Y2Os2CGe2 (C2/m)

Y2Os2CGe2 was modelled from Y2Fe2CGe2 (C2/m; itself a constructed crystal) by replacing Fe by Os.

The geometry is from r2SCAN (VASP, 520 eV cutoff) under symmetry constraints. Values from PBEsol (GPAW), the machine-learned potential MACE-MPA-0 and BEEF-vdW (VASP) follow a separate relaxation.

Computing times, on virtual CPUs of a shared Intel Xeon server
Method | k-points | One run
r2SCAN (VASP) | 10×10×7 | not given
r2SCAN (GPAW) | 10×10×7 | 7.3 min on 8 CPUs
PBEsol (GPAW) | 10×10×7 | 4.6 min on 8 CPUs
BEEF-vdW (VASP) | 10×10×7 | not given
r2SCAN+rVV10 (VASP) | 10×10×7 | not given
MACE-MPA-0 | n/a | under 1 s on 1 CPU
One run is the wall time to compute the 7-atom cell from scratch, at fixed geometry with those k-points, plus any analysis of its bands, orbitals and charges, which differs between methods.

The formation energy's elemental references include diamond-cubic C. BEEF-vdW is a GGA with nonlocal correlation for dispersion forces, fitted with surface chemistry in mind. The density of states is a broadened average over interpolated bands, and can be 20% or more from the value at the Fermi level itself.

The crystal is monoclinic, C2/m (No. 12), with a = 11.025 Å, b = 4.130 Å, c = 6.870 Å, β = 128.2°. Its sites are C 2a (0, 0, 0); Os 4i (0.2020, 0, 0.100); Ge 4i (0.1546, 0, 0.694); Y 4i (0.5614, 0, 0.294).

Property | Method and value
Formation energy (eV/atom) | r2SCAN gives −0.706, PBEsol gives −0.630, MACE-MPA-0 gives −0.620, BEEF-vdW gives −0.571
Volume per atom (Å³) | r2SCAN gives 17.56, PBEsol gives 17.12, MACE-MPA-0 gives 17.70, BEEF-vdW gives 17.78
Bulk modulus (GPa) | MACE-MPA-0 gives 114
Density of states at E_F (states/eV per atom) | r2SCAN gives 0.34, PBEsol gives 0.37, BEEF-vdW gives 0.40

It has no band gap in r2SCAN, and the states at the Fermi level are mainly Os d and Y d.

At 0 K, MACE-MPA-0 finds no imaginary vibration in a supercell of 56 atoms.